Relaxed point defects in RuPtNi2 (P4/mmm)

Each is one defect in a periodic cell, named by the atoms that it adds and removes. Nearby atoms may have rearranged, and its site needn't be the most stable one. Unless it was free, the lattice is the bulk crystal's, which may come from another functional.

One interstitial H atom (HNi16Pt8Ru8, net moment 32.8 μB), relaxed in r2SCAN with the lattice free:
33
Lattice="7.6964 0 0.0001 7.6964 7.6964 -0.0001 -19.241 -19.2408 6.9828" pbc="T T T"
Ru 3.852 0.02 0.193
Ru 7.7 3.868 0.193
Ni -2.093 -3.829 1.742
Ni 2.101 -3.829 1.742
Ni 3.852 -2.077 1.742
Ni 0.004 -1.803 1.742
Ni 1.826 0.02 1.742
Ni 5.878 0.02 1.742
H 7.7 0.02 1.742
Ni 7.7 1.842 1.742
Ni 3.852 2.116 1.742
Ru -3.844 -7.677 3.291
Ru 0.004 -3.829 3.291
Pt -5.765 -9.605 3.494
Pt -1.924 -9.605 3.494
Pt -1.924 -5.749 3.494
Pt 1.932 -5.749 3.494
Ru 0.004 -7.677 3.738
Ru 3.852 -3.829 3.705
Ni -11.541 -13.621 5.237
Ni -7.693 -13.277 5.23
Ni -9.445 -11.525 5.237
Ni -5.941 -11.525 5.237
Ni -7.693 -9.773 5.23
Ni -3.844 -9.429 5.237
Ni -5.596 -7.677 5.23
Ni -2.092 -7.677 5.23
Ru -3.844 -11.525 6.729
Ru -7.693 -15.373 6.762
Pt -13.469 -17.293 6.973
Pt -9.613 -17.293 6.973
Pt -9.613 -13.453 6.973
Pt -5.772 -13.453 6.973
